Relaxed structures from a DFT study of gaseous W(C6H6)2; name: bis(benzene)tungsten

They can include metastable forms and fragments. An ion may have rearranged or come apart. Learned potentials proposed many of the starting structures.

The neutral form of W(C6H6)2 (12 C, 12 H and 1 W atoms, singlet), relaxed in ωB97X-D3(BJ):
25
pbc="F F F"
W 0 0 0
C -1.386 0.452 1.746
C -1.307 -0.961 1.595
C -0.039 -1.609 1.607
C 1.149 -0.844 1.773
C 1.07 0.57 1.926
C -0.197 1.218 1.911
H -2.357 0.951 1.721
H -2.218 -1.547 1.452
H 0.022 -2.691 1.474
H 2.123 -1.339 1.767
H 1.983 1.159 2.036
H -0.257 2.303 2.012
C -1.294 0.059 -1.87
C -0.716 1.347 -1.688
C 0.697 1.483 -1.578
C 1.531 0.332 -1.649
C 0.952 -0.956 -1.831
C -0.46 -1.092 -1.942
H -2.379 -0.047 -1.939
H -1.356 2.229 -1.617
H 1.14 2.469 -1.422
H 2.613 0.435 -1.548
H 1.591 -1.841 -1.871
H -0.905 -2.082 -2.066

The cation of W(C6H6)2 (12 C, 12 H and 1 W atoms, charge +1, doublet), relaxed in ωB97X-D3(BJ):
25
pbc="F F F"
W 0 0 0
C -1.376 0.474 1.747
C -1.32 -0.941 1.593
C -0.063 -1.61 1.604
C 1.14 -0.863 1.768
C 1.084 0.552 1.92
C -0.173 1.221 1.909
H -2.337 0.989 1.711
H -2.239 -1.509 1.441
H -0.018 -2.69 1.458
H 2.105 -1.372 1.748
H 2.007 1.127 2.018
H -0.214 2.308 1.998
C -1.293 0.029 -1.869
C -0.74 1.33 -1.689
C 0.671 1.495 -1.576
C 1.528 0.36 -1.644
C 0.976 -0.941 -1.826
C -0.435 -1.106 -1.938
H -2.375 -0.1 -1.928
H -1.399 2.196 -1.609
H 1.092 2.488 -1.41
H 2.606 0.483 -1.529
H 1.631 -1.813 -1.849
H -0.86 -2.105 -2.049
